Relaxed structures from a DFT study of Ag substituting for Ru at the Σ3 (112)[1-10] symmetric tilt grain boundary in CsCl-type RuAl

They can include metastable forms and reference structures, such as a clean host or a free molecule. Learned potentials proposed many of the starting structures, and made any amorphous part.

A slab (AgAl88Ru87, net moment 6.5 μB), relaxed in r2SCAN with the first 24 atoms held:
176
Lattice="8.4373 5.1668 0 -8.4373 5.1668 0 0 0 38.54" pbc="T T F"
Al -1.054 2.571 17.3
Al 3.165 2.571 17.3
Al -1.054 7.738 17.3
Al 3.165 7.738 17.3
Ru -5.272 5.135 17.399
Ru -1.054 5.135 17.399
Ru 3.165 5.136 17.399
Ru 7.383 5.135 17.399
Al 1.055 0.956 18.665
Ru -3.163 3.521 18.657
Ru 1.055 3.522 18.657
Ru 5.274 3.521 18.657
Al -3.163 6.123 18.665
Al 1.055 6.123 18.665
Al 5.274 6.123 18.665
Ru 1.055 8.688 18.657
Ru -5.272 5.139 19.915
Ru -1.054 5.139 19.915
Ru 3.165 5.139 19.915
Ru 7.383 5.139 19.915
Al -1.054 2.576 20.02
Al 3.165 2.576 20.02
Al -1.054 7.743 20.02
Al 3.165 7.743 20.02
Ag -1.054 6.671 5.235
Al -3.183 2.491 6.492
Al 1.07 2.491 6.493
Ru -7.366 5.101 6.512
Ru -3.097 5.09 6.513
Ru 0.992 5.091 6.512
Ru 5.26 5.101 6.511
Al -3.207 7.672 6.501
Al 1.095 7.672 6.501
Ru -5.266 3.545 7.526
Ru -1.057 3.539 7.507
Ru 3.154 3.545 7.526
Ru -1.056 8.703 7.522
Al -1.053 0.927 7.64
Al -5.258 6.103 7.632
Al 3.153 6.103 7.633
Al -1.052 6.092 7.772
Ru 1.054 1.725 8.856
Al -3.166 4.301 8.9
Al 1.057 4.301 8.899
Al 5.278 4.3 8.883
Ru -3.173 6.896 8.87
Ru 1.066 6.896 8.87
Ru 5.276 6.892 8.856
Al 1.051 9.467 8.883
Al -1.053 2.604 10.019
Al 3.157 2.619 10.021
Al -1.053 7.784 10.026
Al 3.174 7.786 10.021
Ru -5.276 5.189 10.062
Ru -1.055 5.17 10.098
Ru 3.167 5.189 10.062
Ru 7.383 5.181 10.059
Al 1.054 0.853 11.291
Ru -3.16 3.432 11.286
Ru 1.052 3.432 11.286
Ru 5.27 3.435 11.282
Al -3.169 6.019 11.3
Al 1.061 6.019 11.3
Al 5.276 6.02 11.291
Ru 1.059 8.601 11.281
Ru -1.053 1.727 12.476
Al -5.271 4.315 12.491
Al -1.054 4.311 12.511
Al 3.162 4.315 12.491
Ru -5.275 6.897 12.477
Ru -1.054 6.896 12.478
Ru 3.167 6.897 12.477
Al -1.054 9.481 12.489
Al -3.162 2.567 13.734
Al 1.055 2.567 13.735
Ru -7.383 5.157 13.725
Ru -3.166 5.159 13.731
Ru 1.056 5.158 13.73
Ru 5.273 5.158 13.725
Al -3.163 7.734 13.732
Al 1.056 7.734 13.732
Al -1.056 0.874 14.908
Ru -1.054 3.449 14.926
Ru -5.273 3.45 14.92
Ru 3.165 3.45 14.921
Al -5.276 6.042 14.909
Al -1.056 6.042 14.909
Al 3.163 6.042 14.908
Ru -1.054 8.617 14.92
Al -3.165 4.267 16.142
Al 1.055 4.267 16.142
Al 5.273 4.267 16.14
Al 1.055 9.434 16.14
Ru 1.054 1.681 16.205
Ru -3.165 6.847 16.205
Ru 1.054 6.848 16.205
Ru 5.272 6.847 16.205
Ru 1.054 1.688 21.118
Ru -3.163 6.855 21.119
Ru 1.053 6.855 21.118
Ru 5.273 6.855 21.118
Al -3.163 4.276 21.179
Al 1.053 4.276 21.178
Al 5.274 4.275 21.175
Al 1.054 9.441 21.175
Al -1.056 0.877 22.4
Ru -5.274 3.457 22.392
Ru -1.054 3.455 22.402
Ru 3.164 3.457 22.392
Al -5.273 6.043 22.401
Al -1.056 6.043 22.402
Al 3.161 6.044 22.4
Ru -1.055 8.623 22.398
Al -3.166 2.581 23.59
Al 1.056 2.581 23.59
Ru -7.384 5.17 23.59
Ru -3.162 5.17 23.599
Ru 1.052 5.171 23.598
Ru 5.274 5.17 23.59
Al -3.165 7.749 23.592
Al 1.056 7.749 23.591
Ru -1.055 1.739 24.822
Al -5.278 4.314 24.813
Al -1.055 4.324 24.84
Al 3.168 4.315 24.813
Ru -5.271 6.899 24.823
Ru -1.054 6.906 24.827
Ru 3.162 6.899 24.824
Al -1.055 9.493 24.833
Al 1.05 0.86 26.023
Ru -3.17 3.444 26.044
Ru 1.062 3.445 26.043
Ru 5.279 3.446 26.046
Al -3.158 6.032 26.04
Al 1.051 6.032 26.04
Al 5.279 6.025 26.023
Ru 1.05 8.613 26.047
Al -1.053 2.602 27.238
Ru -5.275 5.154 27.233
Ru 3.168 5.154 27.234
Al 3.178 2.577 27.252
Ru -1.053 5.188 27.281
Ru 7.383 5.182 27.274
Al 3.152 7.744 27.251
Al -1.054 7.767 27.262
Ru 1.048 1.738 28.451
Al -3.176 4.334 28.495
Al 1.071 4.334 28.495
Al 5.261 4.327 28.508
Ru -3.142 6.903 28.488
Ru 1.033 6.904 28.489
Ru 5.282 6.904 28.451
Al 1.069 9.495 28.508
Ru -1.054 3.508 29.637
Al -5.285 6.002 29.584
Al 3.178 6.002 29.584
Al -1.053 0.931 29.699
Ru -5.268 3.413 29.676
Ru 3.161 3.414 29.676
Al -1.054 6.069 29.746
Ru -1.054 8.652 29.717
Al -3.118 2.639 30.873
Al 1.012 2.639 30.873
Al -3.14 7.827 30.869
Al 1.033 7.827 30.87
Ru -7.333 5.243 30.999
Ru -3.241 5.225 30.991
Ru 1.132 5.226 30.991
Ru 5.223 5.243 30.999
Al -1.055 4.386 31.945
Al 7.383 4.529 31.952
Ru -5.25 6.746 31.961
Ru 3.143 6.747 31.96
Ru -1.053 1.842 32.087
Al -5.316 4.12 32.064
Al 3.206 4.12 32.064
